Relaxed surfaces of Hf3Cu4Si4 (Immm)

Miller indices refer to the conventional cell with roughly a = 3.9 Å, b = 6.3 Å, c = 12.9 Å. A slab's termination, or an adsorbate's site, needn't be the most stable one. Unless it was free, the lattice is the bulk crystal's, which may come from another functional.

A (001) slab (8 Cu, 6 Hf and 8 Si atoms), relaxed in RPBE with the first 14 atoms held:
22
Lattice="3.9463 0 0 0 6.4482 0 0 0 26.5032" pbc="T T F"
Si 0 1.258 6.185
Si 0 5.19 6.185
Hf 1.973 3.224 6.439
Hf 1.973 0 7.762
Cu 0 1.957 8.518
Cu 0 4.492 8.518
Si 1.973 3.224 9.124
Si 0 0 9.978
Cu 1.973 1.248 10.577
Cu 1.973 5.201 10.577
Hf 0 3.224 11.193
Hf 0 0 12.81
Si 1.973 1.988 12.81
Si 1.973 4.46 12.81
Hf 0 3.224 14.459
Cu 1.973 1.279 15.034
Cu 1.973 5.169 15.034
Si 0 0 15.61
Si 1.973 3.224 16.769
Cu 0 1.914 17.16
Cu 0 4.534 17.16
Hf 1.973 0 17.576

A (001) slab with H added as an adsorbate (16 Cu, 1 H, 12 Hf and 16 Si atoms), relaxed in RPBE with the first 28 atoms held:
45
Lattice="3.9463 6.4482 0 -3.9463 6.4482 0 0 0 26.5032" pbc="T T F"
Si 0 1.258 6.185
Si 0 5.19 6.185
Si 0 7.706 6.185
Si 0 11.639 6.185
Hf -1.973 3.224 6.439
Hf 1.973 3.224 6.439
Hf -1.973 6.448 7.762
Hf 1.973 6.448 7.762
Cu 0 1.957 8.518
Cu 0 4.492 8.518
Cu 0 8.405 8.518
Cu 0 10.94 8.518
Si -1.973 3.224 9.124
Si 1.973 3.224 9.124
Si 0 0 9.978
Si 0 6.448 9.978
Cu -1.973 5.201 10.577
Cu 1.973 5.201 10.577
Cu -1.973 7.696 10.577
Cu 1.973 7.696 10.577
Hf 0 3.224 11.193
Hf 0 9.672 11.193
Hf 0 0 12.81
Si -1.973 4.46 12.81
Si 1.973 4.46 12.81
Hf 0 6.448 12.81
Si -1.973 8.436 12.81
Si 1.973 8.436 12.81
Hf 0 3.226 14.454
Hf 0 9.667 14.478
Cu -1.985 5.18 15.036
Cu 1.985 5.18 15.036
Cu -1.989 7.74 15.04
Cu 1.989 7.74 15.04
Si 0 0.016 15.637
Si 0 6.467 15.562
Si -1.961 3.27 16.775
Si 1.961 3.27 16.775
Cu 0 4.531 17.133
Cu 0 8.444 17.147
Cu 0 1.914 17.153
Cu 0 11.029 17.187
Hf -1.888 6.46 17.573
Hf 1.888 6.46 17.573
H 0 7.272 18.445

A (001) slab with H added as an adsorbate (16 Cu, 1 H, 12 Hf and 16 Si atoms), relaxed in RPBE with the first 28 atoms held:
45
Lattice="3.9463 6.4482 0 -3.9463 6.4482 0 0 0 26.5032" pbc="T T F"
Si 0 1.258 6.185
Si 0 5.19 6.185
Si 0 7.706 6.185
Si 0 11.639 6.185
Hf -1.973 3.224 6.439
Hf 1.973 3.224 6.439
Hf -1.973 6.448 7.762
Hf 1.973 6.448 7.762
Cu 0 1.957 8.518
Cu 0 4.492 8.518
Cu 0 8.405 8.518
Cu 0 10.94 8.518
Si -1.973 3.224 9.124
Si 1.973 3.224 9.124
Si 0 0 9.978
Si 0 6.448 9.978
Cu -1.973 5.201 10.577
Cu 1.973 5.201 10.577
Cu -1.973 7.696 10.577
Cu 1.973 7.696 10.577
Hf 0 3.224 11.193
Hf 0 9.672 11.193
Hf 0 0 12.81
Si -1.973 4.46 12.81
Si 1.973 4.46 12.81
Hf 0 6.448 12.81
Si -1.973 8.436 12.81
Si 1.973 8.436 12.81
Hf 0 3.236 14.438
Hf 0 9.659 14.443
Cu -1.959 5.167 15.047
Cu 1.958 5.167 15.046
Cu -1.962 7.729 15.045
Cu 1.962 7.73 15.045
Si 3.946 6.446 15.553
Si 0 6.455 15.649
Si -1.974 3.225 16.807
Si 1.973 3.226 16.806
Cu 0 1.976 17.015
Cu 0 10.921 17.022
Cu -0.001 4.58 17.163
Cu -0.001 8.32 17.176
Hf -2.129 6.449 17.608
Hf 2.128 6.449 17.608
H 0 0.008 18.658

A (001) slab with CO added as an adsorbate (1 C, 16 Cu, 12 Hf, 1 O and 16 Si atoms), relaxed in RPBE with the first 28 atoms held:
46
Lattice="3.9463 6.4482 0 -3.9463 6.4482 0 0 0 26.5032" pbc="T T F"
Si 0 1.258 6.185
Si 0 5.19 6.185
Si 0 7.706 6.185
Si 0 11.639 6.185
Hf -1.973 3.224 6.439
Hf 1.973 3.224 6.439
Hf -1.973 6.448 7.762
Hf 1.973 6.448 7.762
Cu 0 1.957 8.518
Cu 0 4.492 8.518
Cu 0 8.405 8.518
Cu 0 10.94 8.518
Si -1.973 3.224 9.124
Si 1.973 3.224 9.124
Si 0 0 9.978
Si 0 6.448 9.978
Cu -1.973 5.201 10.577
Cu 1.973 5.201 10.577
Cu -1.973 7.696 10.577
Cu 1.973 7.696 10.577
Hf 0 3.224 11.193
Hf 0 9.672 11.193
Hf 0 0 12.81
Si -1.973 4.46 12.81
Si 1.973 4.46 12.81
Hf 0 6.448 12.81
Si -1.973 8.436 12.81
Si 1.973 8.436 12.81
Hf -0.001 3.218 14.431
Hf 0 9.676 14.43
Cu -1.949 5.173 15.051
Cu 1.947 5.172 15.05
Cu -1.95 7.72 15.052
Cu 1.948 7.718 15.051
Si 3.939 6.445 15.537
Si 0.003 6.445 15.691
Si 1.971 3.225 16.74
Si 1.972 9.671 16.732
Cu -0.001 1.971 17.011
Cu 0 10.919 17.013
Cu -0.001 4.541 17.113
Cu 0.001 8.351 17.106
Hf -2.206 6.448 17.683
Hf 2.159 6.443 17.724
C -3.862 6.465 18.989
O 2.949 6.468 19.693
